Relaxed structures from a DFT study of B on Ga's site in GaAl7N8 (Cm)

They can include metastable forms and reference structures, such as a clean host or a free molecule. Learned potentials proposed many of the starting structures, and made any amorphous part.

A periodic cell (Al28BGa3N32), relaxed in DD-RSH-CAM:
64
Lattice="-5.0094 -6.2314 -5.3961 5.0094 -6.2314 5.3961 -5.0098 -6.2314 5.3975" pbc="T T T"
Al -5.007 -7.741 -2.737
N -4.391 -9.313 -1.859
Al -2.489 -9.333 -1.806
N -4.41 -6.231 -1.78
Al -2.505 -6.231 -1.801
Al -2.489 -3.129 -1.806
N -6.866 -12.462 0.007
N -1.683 -12.462 0.005
B -0.02 -12.463 0.009
N -6.975 -9.365 0.015
Ga -5.001 -9.341 0.012
N -1.902 -9.337 0.002
Al -5.007 -6.231 0.025
N -1.952 -6.231 0.005
Ga 0.004 -6.231 0.006
N -1.902 -3.124 0.002
N 0.527 -11.093 0.796
N 0.527 -1.369 0.796
Al -7.552 -10.953 0.881
N -4.337 -10.945 0.905
Al -2.421 -10.923 0.894
N 0.608 -7.857 0.929
Al -2.499 -7.788 0.923
Al -2.499 -4.674 0.923
N 0.608 -4.605 0.929
N -4.4 -7.743 0.973
N -6.917 -14.01 2.677
Al -4.995 -14.017 2.683
N -1.89 -14.02 2.709
Al 0.003 -10.953 2.66
N -6.917 -10.915 2.677
Al -4.995 -10.908 2.683
N -1.89 -10.905 2.709
N -1.909 -7.775 2.726
Al 0.011 -7.791 2.717
N -1.909 -4.687 2.726
Al 0.011 -4.671 2.716
Al -5.008 -7.771 2.778
N 0.618 -9.381 3.537
N -4.411 -15.568 3.598
Al -2.505 -15.574 3.598
N -4.388 -12.463 3.56
Al -2.49 -12.462 3.603
N -4.411 -9.357 3.598
Al -2.505 -9.35 3.598
N 0.65 -6.231 3.61
Al 2.578 -6.231 3.625
Al -2.529 -6.231 3.655
N -4.471 -6.231 3.825
Al -5.008 -15.635 5.387
N -1.913 -12.463 5.414
Ga 0.009 -9.352 5.408
Al -5.008 -9.29 5.387
N -1.966 -9.328 5.411
Al 0.029 -6.231 5.396
Al -2.501 -14.029 6.318
Al -2.501 -10.896 6.318
Al 2.588 -7.77 6.29
Al -2.542 -7.74 6.277
N 0.673 -7.749 6.301
N 0.61 -10.951 6.369
N -1.893 -14.024 8.112
N -1.893 -10.9 8.112
Al 0.002 -10.923 8.174

A periodic cell (Al28BGa3N32, charge -1, net moment 1 μB), relaxed in DD-RSH-CAM:
64
Lattice="-5.0094 -6.2314 -5.3961 5.0094 -6.2314 5.3961 -5.0098 -6.2314 5.3975" pbc="T T T"
Al -5.017 -7.726 -2.766
N -4.394 -9.309 -1.89
Al -2.496 -9.339 -1.81
N -4.418 -6.225 -1.776
Al -2.516 -6.227 -1.811
Al -2.513 -3.139 -1.81
N -6.886 -12.441 0.014
Al 0.024 -9.35 0.031
N -6.933 -9.346 -0.018
Ga -4.977 -9.349 -0.006
N -1.9 -9.339 -0.013
Al -5.018 -6.245 0.031
N -1.973 -6.243 -0.002
Ga -0.014 -6.201 -0.007
N -1.949 -3.168 0.001
N 0.527 -1.436 0.775
N -4.294 -10.966 0.877
Al -2.338 -10.956 0.868
Al -7.57 -10.894 0.907
Al -2.507 -7.804 0.922
N 0.601 -7.771 0.918
Al -2.527 -4.698 0.923
N 0.593 -4.589 0.904
N 0.646 -10.737 0.997
N -4.403 -7.761 0.971
N -6.932 -14.015 2.672
Al -5.012 -14.027 2.694
N -1.902 -14.029 2.687
N -6.878 -10.919 2.697
Al -4.97 -10.931 2.653
N -1.874 -10.92 2.703
Al 0.031 -10.892 2.681
N -1.91 -7.783 2.724
Al 0.006 -7.788 2.708
N -1.928 -4.7 2.719
Al -0.009 -4.662 2.688
Al -5.052 -7.829 2.789
N -4.386 -12.476 3.55
N -4.419 -15.572 3.603
Al -2.511 -15.583 3.593
Al -2.486 -12.467 3.587
N -4.38 -9.413 3.561
Al -2.497 -9.369 3.584
N 0.6 -9.337 3.613
Al 2.524 -6.265 3.582
N 0.616 -6.22 3.596
Al -2.546 -6.242 3.663
N -4.478 -6.288 3.772
B -5.241 -6.831 5.058
Al -5.055 -9.286 5.324
N 3.287 -6.336 5.334
N -1.92 -12.456 5.397
Ga -0.011 -9.356 5.443
N -1.977 -9.327 5.408
Al 0.013 -6.23 5.39
Al -2.515 -14.03 6.283
Al -2.518 -10.895 6.305
Al 2.54 -7.819 6.278
Al -2.558 -7.73 6.265
N 0.641 -7.747 6.319
N 0.587 -10.969 6.393
N -1.94 -14.05 8.066
N -1.917 -10.917 8.109
Al -0.019 -10.946 8.203

A periodic cell (Al28BGa3N32, charge -2), relaxed in DD-RSH-CAM:
64
Lattice="-5.0094 -6.2314 -5.3961 5.0094 -6.2314 5.3961 -5.0098 -6.2314 5.3975" pbc="T T T"
Al -5.002 -7.725 -2.76
N -4.391 -9.308 -1.87
Al -7.517 -9.35 -1.81
Al -2.496 -9.342 -1.806
N -4.413 -6.221 -1.755
Al -2.514 -6.23 -1.802
N -6.88 -12.44 0.016
N -6.934 -9.345 -0.026
Ga -4.976 -9.342 0.015
N -1.902 -9.339 -0.009
Al 0.022 -9.339 0.03
N -1.978 -6.251 0.006
Ga -0.016 -6.172 -0.01
N -1.99 -3.189 0.009
Al -5.021 -6.256 0.055
N 0.569 -1.425 0.84
N -4.295 -10.975 0.868
Al -2.334 -10.97 0.859
Al -7.567 -10.892 0.905
Al -2.524 -7.808 0.94
N 0.592 -7.754 0.901
Al -2.532 -4.706 0.93
N 0.582 -4.558 0.888
N 0.662 -10.695 1.016
N -4.417 -7.766 1.006
Al -4.962 -10.949 2.643
N -6.922 -14.017 2.686
Al -5.01 -14.03 2.694
N -1.896 -14.029 2.68
N -6.877 -10.921 2.701
N -1.854 -10.935 2.693
Al 0.04 -10.894 2.686
N -1.897 -7.786 2.728
Al 0.012 -7.785 2.697
N -1.916 -4.693 2.718
Al -0.004 -4.647 2.673
Al -5.087 -7.841 2.926
N -4.38 -12.489 3.546
N -4.327 -9.477 3.526
N -4.416 -15.566 3.602
Al -2.48 -12.47 3.583
Al -2.478 -9.385 3.577
Al 2.49 -9.362 3.59
N 0.594 -9.334 3.615
Al 2.518 -6.272 3.583
N 0.608 -6.214 3.584
Al -2.545 -6.234 3.659
N -4.438 -6.234 3.752
B -5.27 -6.991 4.967
Al -5.087 -9.174 5.25
N 3.258 -6.333 5.329
N -1.924 -12.449 5.394
Ga -0.005 -9.358 5.445
N -1.963 -9.324 5.407
Al 0.015 -6.232 5.381
Al -2.525 -14.027 6.27
Al -2.534 -10.881 6.3
Al 2.54 -7.818 6.262
Al -2.558 -7.73 6.277
N 0.636 -7.747 6.32
N 0.582 -10.97 6.393
N -1.983 -14.051 8.04
N -1.919 -10.917 8.108
Al -0.011 -10.948 8.204

A periodic cell (Al28BGa3N32, charge +1, net moment 1 μB), relaxed in DD-RSH-CAM:
64
Lattice="-5.0094 -6.2314 -5.3961 5.0094 -6.2314 5.3961 -5.0098 -6.2314 5.3975" pbc="T T T"
Al -5.007 -7.741 -2.723
N -4.386 -9.311 -1.857
Al -2.486 -9.325 -1.803
N -4.409 -6.231 -1.775
Al -2.505 -6.231 -1.803
Al -2.486 -3.137 -1.803
Al -4.958 -12.462 0.013
N -1.687 -12.462 0.009
N -6.973 -9.37 0.012
Ga -5 -9.347 0.004
N -1.898 -9.337 0.001
Al -5.008 -6.231 0.024
N -1.948 -6.231 0.004
N -1.898 -3.125 0.001
B -0.036 -12.461 0.099
N 0.522 -11.102 0.812
N 0.522 -1.36 0.812
Al -7.558 -10.946 0.886
N -4.338 -10.943 0.904
Al -2.423 -10.911 0.901
N 0.613 -7.859 0.92
Al -2.5 -7.787 0.905
Al -2.5 -4.674 0.904
N 0.613 -4.603 0.92
N -4.399 -7.748 0.969
N -6.914 -14.009 2.673
Al -4.994 -14.006 2.684
N -1.889 -14.022 2.71
Al 0.002 -10.953 2.674
N -6.914 -10.916 2.673
Al -4.994 -10.919 2.685
N -1.888 -10.902 2.71
Al -5.017 -7.832 2.74
N -1.9 -7.788 2.712
Al 0.042 -7.811 2.7
N -1.9 -4.674 2.712
Al 0.042 -4.651 2.7
N 0.624 -9.382 3.539
N -4.409 -15.563 3.598
Al -2.506 -15.564 3.603
N -4.385 -12.462 3.561
Al -2.489 -12.462 3.6
N -4.409 -9.361 3.598
Al -2.506 -9.361 3.603
Al -2.295 -6.231 3.612
N 0.629 -6.231 3.603
Al 2.566 -6.231 3.623
N -4.615 -6.231 3.869
Al -5.007 -15.639 5.389
Ga -5.004 -12.462 5.398
N -1.91 -12.463 5.411
Al -5.007 -9.286 5.389
N -1.963 -9.324 5.408
Ga 0.009 -9.346 5.4
N -1.868 -6.231 5.394
Al -2.499 -14.027 6.305
Al -2.499 -10.898 6.305
N 0.672 -7.75 6.301
Al 2.586 -7.783 6.297
Al -2.548 -7.748 6.282
N 0.611 -10.946 6.365
N -1.893 -14.02 8.111
N -1.893 -10.904 8.111
Al -0.008 -10.862 8.136
